Relaxed structures from a DFT study of C on As's site at the Ga core of the Lomer edge dislocation in GaAs (F-43m)

They can include metastable forms and reference structures, such as a clean host or a free molecule. Learned potentials proposed many of the starting structures, and made any amorphous part.

The defect in the dipole's cell (As279CGa280, charge -1), relaxed in r2SCAN:
560
Lattice="19.9079 -20.1493 -2.0116 19.9108 20.1493 1.9971 0 0 16.0337" pbc="T T T"
As 6.708 -5.152 -0.063
Ga 19.952 -18.014 -0.011
As 22.067 -16.61 -0.028
As 18.077 -16.517 -0.008
Ga 20.44 -12.258 -0.007
Ga 24.432 -12.296 -0.01
Ga 16.543 -12.142 -0.006
Ga 12.625 -11.972 -0.005
As 26.512 -10.894 -0.011
As 18.533 -10.759 -0.006
As 22.454 -10.819 -0.009
As 10.611 -10.665 -0.005
As 14.636 -10.677 -0.006
Ga 12.59 -6.668 -0.007
Ga 8.6 -6.625 -0.03
Ga 16.491 -6.561 -0.006
Ga 20.363 -6.477 -0.008
Ga 24.377 -6.473 -0.01
Ga 28.472 -6.382 -0.011
Ga 32.594 -6.379 -0.013
As 10.609 -5.356 -0.006
As 14.497 -5.219 -0.007
As 18.351 -5.036 -0.007
As 22.316 -5.03 -0.008
As 26.358 -4.978 -0.01
As 34.708 -4.974 -0.013
As 30.531 -4.857 -0.011
Ga 9.365 -1.217 -0.021
Ga 11.802 -1.224 -0.005
Ga 15.665 -0.817 -0.007
Ga 1.54 -0.737 -0.015
Ga 19.686 -0.741 -0.008
Ga 23.725 -0.698 -0.009
Ga 37.328 -0.7 -0.015
Ga 27.818 -0.621 -0.011
Ga 33.237 -0.621 -0.013
As 5.101 -2.22 1.915
Ga 8.134 1.845 1.948
As 22.836 15.191 1.925
As 19.555 -19.412 1.995
Ga 22.269 -15.177 1.982
Ga 18.292 -15.102 1.996
As 24.348 -13.754 1.992
As 20.34 -13.695 1.99
As 16.478 -13.521 1.998
Ga 18.529 -9.365 1.999
Ga 22.453 -9.374 1.996
Ga 26.501 -9.404 1.994
Ga 10.597 -9.307 1.99
Ga 14.621 -9.329 1.998
As 8.591 -7.982 1.979
As 12.62 -8.011 1.997
As 16.577 -7.934 1.998
As 20.47 -7.903 1.997
As 24.464 -7.935 1.995
As 28.513 -7.881 1.994
Ga 10.602 -4.021 1.996
Ga 6.824 -3.87 1.985
Ga 14.374 -3.857 1.997
Ga 18.153 -3.622 1.997
Ga 22.127 -3.596 1.996
Ga 26.22 -3.521 1.994
Ga 34.838 -3.519 1.992
Ga 30.53 -3.362 1.993
As 8.774 -2.512 1.989
As 12.429 -2.505 1.995
As 16.104 -2.211 1.997
As 20.045 -2.148 1.997
As 24.057 -2.119 1.995
As 36.996 -2.119 1.99
As 28.223 -2.024 1.994
As 32.831 -2.024 1.992
Ga 13.04 1.914 1.994
Ga 4.079 2.032 1.971
Ga 17.178 2.1 1.996
Ga 21.191 2.147 1.996
Ga 25.128 2.207 1.995
Ga 35.925 2.204 1.989
Ga 28.792 2.683 1.993
Ga 32.26 2.681 1.991
As 10.61 3.082 1.989
As 6.235 3.449 1.992
As 14.993 3.466 1.997
As 19.098 3.585 1.997
As 23.068 3.638 1.996
As 26.77 3.934 1.994
As 34.283 3.932 1.991
As 30.527 4.278 1.992
Ga 8.602 7.704 1.998
Ga 12.64 7.714 2
Ga 16.72 7.872 1.998
Ga 20.71 7.907 1.996
Ga 24.598 8.015 1.995
Ga 28.508 8.177 1.993
As 10.619 9.236 2
As 14.636 9.267 1.999
As 18.697 9.346 1.996
As 22.615 9.404 1.993
As 26.503 9.478 1.993
Ga 24.652 13.623 1.996
Ga 16.788 13.69 1.997
Ga 20.831 13.726 1.972
As 18.848 15.133 1.995
Ga 19.95 -18.016 4.001
As 22.048 -16.585 4
As 18.075 -16.518 4.001
Ga 20.448 -12.273 4.001
Ga 24.431 -12.302 3.999
Ga 16.543 -12.143 4.002
Ga 12.622 -11.967 4
As 26.512 -10.897 3.998
As 18.539 -10.767 4.001
As 22.455 -10.824 3.999
As 10.608 -10.657 3.996
As 14.637 -10.677 4.002
Ga 8.625 -6.665 4.002
Ga 12.592 -6.669 4.002
Ga 16.492 -6.562 4.001
Ga 20.365 -6.477 4
Ga 24.377 -6.473 3.998
Ga 28.47 -6.383 3.998
Ga 32.587 -6.38 3.997
As 10.611 -5.356 4.001
As 6.721 -5.216 4.002
As 14.5 -5.22 4.002
As 18.352 -5.037 4.001
As 22.317 -5.03 4
As 26.356 -4.978 3.998
As 34.696 -4.976 3.996
As 30.526 -4.857 3.997
Ga 9.386 -1.249 3.995
Ga 11.822 -1.235 4.002
Ga 1.537 -0.76 3.999
Ga 5.544 -0.846 3.957
Ga 15.67 -0.818 4.001
Ga 19.688 -0.741 4.001
Ga 23.726 -0.698 4
Ga 37.324 -0.7 3.994
Ga 27.818 -0.62 3.998
Ga 33.234 -0.621 3.996
As 7.735 0.515 3.994
As 13.476 0.531 3.999
As 3.673 0.675 4.002
As 17.552 0.695 4.001
As 21.584 0.745 4
As 25.621 0.818 4
As 35.429 0.817 3.995
As 29.281 1.345 3.998
As 31.769 1.344 3.997
Ga 10.616 4.608 3.995
Ga 6.402 4.887 4
Ga 14.834 4.909 4.001
Ga 18.887 5.011 4.001
Ga 22.852 5.057 4
Ga 26.68 5.309 3.998
Ga 34.371 5.307 3.996
Ga 30.526 5.58 3.996
As 8.582 6.197 4.002
As 12.651 6.205 4.002
As 16.798 6.414 4.001
As 20.815 6.48 4
As 24.666 6.634 3.999
As 28.516 6.84 3.997
As 32.535 6.84 3.996
Ga 10.621 10.741 4.004
Ga 14.653 10.757 4.002
Ga 18.71 10.803 3.993
Ga 22.619 10.804 3.995
Ga 26.515 10.831 3.994
As 16.688 12.226 4
As 24.567 12.232 3.99
As 12.636 12.272 4.003
As 20.692 12.28 3.98
Ga 22.996 16.502 3.985
Ga 19.028 16.561 4.001
As 21.106 17.994 3.99
As 19.555 -19.413 6.008
Ga 22.268 -15.176 6.018
Ga 18.291 -15.101 6.006
As 24.348 -13.754 6.007
As 20.339 -13.695 6.011
As 16.477 -13.52 6.007
Ga 18.529 -9.366 6.003
Ga 22.453 -9.374 6.003
Ga 26.5 -9.404 6.002
Ga 10.609 -9.322 6.007
Ga 14.622 -9.329 6.006
As 8.603 -8.006 6.009
As 12.621 -8.011 6.007
As 16.578 -7.934 6.005
As 20.47 -7.903 6.004
As 24.464 -7.935 6.002
As 28.512 -7.882 6.001
Ga 10.612 -4.028 6.008
Ga 6.839 -3.864 6.009
Ga 14.38 -3.859 6.007
Ga 18.155 -3.623 6.005
Ga 22.128 -3.597 6.004
Ga 26.22 -3.521 6.002
Ga 34.834 -3.52 6
Ga 30.528 -3.362 6.001
As 8.787 -2.514 6.008
As 12.435 -2.508 6.009
As 5.12 -2.212 6.011
As 16.106 -2.211 6.006
As 20.046 -2.148 6.005
As 24.057 -2.119 6.004
As 36.994 -2.119 5.999
As 28.222 -2.024 6.002
As 32.829 -2.024 6
Ga 8.168 1.885 6.011
Ga 13.047 1.907 6.007
Ga 4.056 2.071 6.012
Ga 17.179 2.1 6.005
Ga 21.191 2.148 6.005
Ga 25.128 2.208 6.004
Ga 35.922 2.207 5.999
Ga 28.792 2.684 6.002
Ga 32.259 2.682 6.001
As 10.614 3.093 6.009
As 6.236 3.453 6.011
As 14.993 3.468 6.008
As 19.098 3.586 6.006
As 23.068 3.64 6.005
As 26.769 3.936 6.003
As 34.281 3.935 6.002
As 30.526 4.28 6.002
Ga 8.602 7.7 6.009
Ga 12.637 7.709 6.007
Ga 16.719 7.873 6.003
Ga 20.707 7.907 6.003
Ga 24.598 8.017 6.001
Ga 28.51 8.178 6
As 10.617 9.234 6.008
As 14.633 9.264 6.006
As 18.696 9.348 5.999
As 22.612 9.404 5.999
As 26.505 9.48 5.998
Ga 24.643 13.588 6.002
Ga 16.773 13.684 6.007
Ga 20.78 13.676 6.004
As 18.827 15.124 6.004
As 22.784 15.112 6.004
Ga 19.952 -18.014 8.013
As 22.066 -16.609 8.028
As 18.076 -16.517 8.009
Ga 20.439 -12.258 8.008
Ga 24.431 -12.296 8.009
Ga 16.541 -12.141 8.01
Ga 12.621 -11.966 8.015
As 26.512 -10.893 8.007
As 18.532 -10.758 8.009
As 22.453 -10.819 8.008
As 10.607 -10.656 8.02
As 14.635 -10.676 8.011
Ga 8.625 -6.665 8.018
Ga 12.592 -6.669 8.012
Ga 16.493 -6.563 8.01
Ga 20.364 -6.478 8.008
Ga 24.377 -6.473 8.007
Ga 28.47 -6.383 8.006
Ga 32.587 -6.38 8.005
As 10.611 -5.356 8.015
As 6.721 -5.216 8.017
As 14.5 -5.221 8.012
As 18.352 -5.037 8.009
As 22.317 -5.03 8.008
As 26.356 -4.979 8.006
As 34.696 -4.976 8.005
As 30.526 -4.857 8.006
Ga 9.386 -1.249 8.021
Ga 11.822 -1.235 8.015
Ga 1.537 -0.76 8.025
Ga 15.67 -0.819 8.011
Ga 19.688 -0.741 8.009
Ga 23.726 -0.698 8.008
Ga 37.325 -0.701 8.004
Ga 27.817 -0.621 8.007
Ga 33.234 -0.621 8.005
As 7.735 0.515 8.028
As 13.476 0.531 8.015
As 3.672 0.675 8.023
As 17.552 0.695 8.01
As 21.584 0.745 8.009
As 25.621 0.818 8.008
As 35.429 0.817 8.003
As 29.281 1.344 8.006
As 31.769 1.344 8.005
Ga 10.616 4.609 8.023
Ga 6.402 4.887 8.022
Ga 14.836 4.912 8.012
Ga 18.887 5.013 8.01
Ga 22.852 5.06 8.009
Ga 26.679 5.312 8.007
Ga 34.367 5.312 8.005
Ga 30.525 5.582 8.006
As 8.582 6.197 8.017
As 12.651 6.206 8.014
As 16.8 6.419 8.011
As 20.815 6.483 8.009
As 24.666 6.639 8.007
As 28.516 6.844 8.006
As 32.531 6.848 8.005
Ga 10.619 10.74 8.013
Ga 14.648 10.755 8.011
Ga 18.694 10.785 8.011
Ga 22.613 10.794 8.008
Ga 26.515 10.822 8.007
As 16.681 12.222 8.011
As 24.564 12.219 8.007
As 12.632 12.271 8.012
As 20.672 12.252 8.01
Ga 22.988 16.521 8.009
Ga 19.017 16.551 8.01
As 21.094 17.996 8.009
Ga 5.544 -0.846 8.065
As 19.546 -19.409 10.015
Ga 22.259 -15.156 10.013
Ga 18.289 -15.099 10.013
As 20.33 -13.682 10.012
As 24.347 -13.747 10.013
As 16.475 -13.519 10.014
Ga 18.527 -9.363 10.014
Ga 22.453 -9.372 10.012
Ga 26.501 -9.402 10.011
Ga 10.597 -9.306 10.026
Ga 14.621 -9.329 10.016
As 8.591 -7.982 10.04
As 12.619 -8.011 10.018
As 16.575 -7.932 10.016
As 20.469 -7.902 10.013
As 24.464 -7.934 10.011
As 28.514 -7.88 10.01
Ga 10.602 -4.021 10.021
Ga 6.825 -3.869 10.034
Ga 14.375 -3.857 10.018
Ga 18.153 -3.623 10.013
Ga 22.127 -3.597 10.012
Ga 26.22 -3.521 10.011
Ga 34.838 -3.519 10.009
Ga 30.53 -3.362 10.01
As 8.775 -2.512 10.028
As 12.429 -2.506 10.022
As 16.104 -2.212 10.015
As 20.045 -2.148 10.014
As 24.057 -2.119 10.012
As 36.996 -2.119 10.008
As 28.223 -2.024 10.011
As 32.831 -2.025 10.009
Ga 13.041 1.915 10.02
Ga 17.178 2.1 10.014
Ga 21.191 2.148 10.013
Ga 25.128 2.208 10.012
Ga 35.924 2.205 10.007
Ga 28.792 2.684 10.01
Ga 32.259 2.682 10.01
As 10.61 3.082 10.029
As 6.235 3.449 10.029
As 14.994 3.467 10.016
As 19.098 3.586 10.014
As 23.068 3.64 10.013
As 26.769 3.935 10.01
As 34.282 3.934 10.008
As 30.526 4.279 10.009
Ga 8.602 7.704 10.021
Ga 12.64 7.714 10.017
Ga 16.72 7.873 10.018
Ga 20.707 7.907 10.015
Ga 24.598 8.017 10.014
Ga 28.509 8.178 10.012
As 10.619 9.236 10.018
As 14.636 9.267 10.017
As 18.697 9.349 10.022
As 22.612 9.405 10.016
As 26.504 9.48 10.015
Ga 24.643 13.588 10.012
Ga 16.773 13.684 10.016
Ga 20.78 13.676 10.016
As 18.827 15.124 10.017
As 22.784 15.113 10.014
As 5.102 -2.221 10.107
Ga 8.134 1.845 10.074
Ga 4.079 2.032 10.053
Ga 19.945 -18.01 12.018
As 22.039 -16.574 12.017
As 18.071 -16.513 12.018
Ga 20.441 -12.258 12.018
Ga 24.431 -12.293 12.016
Ga 16.543 -12.142 12.019
Ga 12.625 -11.972 12.02
As 26.513 -10.893 12.015
As 18.533 -10.759 12.019
As 22.453 -10.817 12.016
As 10.611 -10.665 12.021
As 14.636 -10.677 12.019
Ga 12.59 -6.668 12.022
Ga 8.6 -6.624 12.05
Ga 16.49 -6.561 12.021
Ga 20.363 -6.476 12.017
Ga 24.377 -6.472 12.016
Ga 28.472 -6.382 12.015
Ga 32.594 -6.378 12.015
As 10.609 -5.356 12.023
As 14.496 -5.219 12.022
As 18.35 -5.036 12.018
As 22.316 -5.029 12.017
As 26.358 -4.978 12.015
As 34.708 -4.974 12.014
As 30.531 -4.857 12.014
Ga 9.365 -1.218 12.038
Ga 11.803 -1.224 12.021
Ga 15.666 -0.817 12.019
Ga 1.54 -0.736 12.04
Ga 19.686 -0.741 12.018
Ga 23.725 -0.698 12.016
Ga 37.328 -0.699 12.013
Ga 27.818 -0.621 12.015
Ga 33.237 -0.62 12.013
As 13.473 0.53 12.021
As 17.55 0.694 12.018
As 21.583 0.745 12.017
As 25.621 0.817 12.016
As 35.43 0.815 12.012
As 29.281 1.344 12.014
As 31.769 1.342 12.013
Ga 10.626 4.617 12.024
Ga 6.4 4.891 12.034
Ga 14.836 4.911 12.02
Ga 18.888 5.011 12.019
Ga 22.852 5.057 12.017
Ga 26.68 5.309 12.015
Ga 34.369 5.308 12.012
Ga 30.525 5.58 12.014
As 8.584 6.199 12.023
As 12.656 6.212 12.021
As 16.8 6.416 12.02
As 20.816 6.481 12.019
As 24.666 6.634 12.016
As 28.516 6.841 12.015
As 32.533 6.841 12.013
Ga 10.622 10.742 12.022
Ga 14.653 10.758 12.022
Ga 18.71 10.803 12.028
Ga 22.619 10.804 12.021
Ga 26.514 10.831 12.02
As 16.689 12.227 12.023
As 24.567 12.232 12.025
As 12.636 12.273 12.022
As 20.692 12.28 12.039
Ga 22.996 16.502 12.033
Ga 19.028 16.561 12.02
As 21.106 17.994 12.029
As 6.707 -5.152 12.082
As 7.646 0.471 12.071
As 3.702 0.622 12.066
Ga 5.393 -1.112 12.363
As 19.546 -19.409 14.022
Ga 22.259 -15.156 14.021
Ga 18.289 -15.099 14.023
As 20.33 -13.682 14.023
As 24.347 -13.747 14.019
As 16.475 -13.52 14.024
Ga 18.528 -9.363 14.023
Ga 22.453 -9.372 14.021
Ga 26.502 -9.402 14.019
Ga 10.608 -9.32 14.025
Ga 14.623 -9.33 14.023
As 8.601 -8.005 14.026
As 12.622 -8.013 14.024
As 16.577 -7.933 14.024
As 20.469 -7.902 14.022
As 24.465 -7.934 14.02
As 28.514 -7.88 14.019
Ga 10.567 -4.024 14.025
Ga 14.355 -3.852 14.024
Ga 6.622 -3.618 14.026
Ga 18.145 -3.622 14.022
Ga 22.124 -3.596 14.021
Ga 26.222 -3.521 14.019
Ga 34.865 -3.518 14.017
Ga 3.421 -3.378 14.029
Ga 30.538 -3.364 14.018
As 8.741 -2.511 14.025
As 12.4 -2.509 14.025
C 5.149 -2.271 14.027
As 16.091 -2.212 14.023
As 20.04 -2.149 14.022
As 24.056 -2.119 14.02
As 37.043 -2.124 14.016
As 28.226 -2.025 14.019
As 32.848 -2.027 14.017
Ga 8.177 1.857 14.028
Ga 13.044 1.917 14.024
Ga 4.042 2.08 14.029
Ga 17.179 2.1 14.022
Ga 21.191 2.147 14.021
Ga 25.128 2.207 14.021
Ga 35.921 2.206 14.015
Ga 28.791 2.682 14.019
Ga 32.258 2.681 14.017
As 10.623 3.095 14.026
As 6.24 3.445 14.027
As 14.996 3.467 14.024
As 19.099 3.585 14.023
As 23.068 3.638 14.021
As 26.769 3.934 14.019
As 34.28 3.934 14.017
As 30.525 4.279 14.018
Ga 8.604 7.705 14.026
Ga 12.641 7.716 14.025
Ga 16.72 7.872 14.024
Ga 20.71 7.907 14.023
Ga 24.598 8.015 14.02
Ga 28.508 8.177 14.02
As 10.62 9.237 14.026
As 14.637 9.268 14.025
As 18.698 9.346 14.026
As 22.615 9.404 14.023
As 26.503 9.478 14.021
Ga 24.652 13.622 14.019
Ga 16.788 13.69 14.027
Ga 20.831 13.726 14.048
As 18.848 15.133 14.026
As 22.836 15.19 14.093
Ga 5.393 -1.111 15.693
As 7.645 0.471 15.984
As 13.473 0.529 16.026
As 3.702 0.622 15.992
As 17.55 0.694 16.026
As 21.584 0.744 16.025
As 25.621 0.817 16.025
As 35.43 0.815 16.018
As 29.281 1.344 16.023
As 31.769 1.342 16.021
Ga 10.626 4.616 16.028
Ga 6.4 4.891 16.021
Ga 14.837 4.911 16.028
Ga 18.888 5.011 16.026
Ga 22.853 5.057 16.026
Ga 26.679 5.309 16.023
Ga 34.369 5.308 16.021
Ga 30.525 5.58 16.022
As 8.584 6.199 16.029
As 12.656 6.212 16.029
As 16.801 6.416 16.028
As 20.817 6.48 16.026
As 24.666 6.634 16.024
As 28.516 6.84 16.023
As 32.533 6.842 16.021
Ga 10.623 10.742 16.03
Ga 14.654 10.759 16.029
Ga 18.706 10.797 16.028
Ga 22.627 10.806 16.025
Ga 26.509 10.83 16.024
As 16.69 12.226 16.029
As 24.57 12.239 16.024
As 12.637 12.272 16.029
As 20.688 12.268 16.027
Ga 19.096 16.563 16.027
As 21.211 17.987 16.026
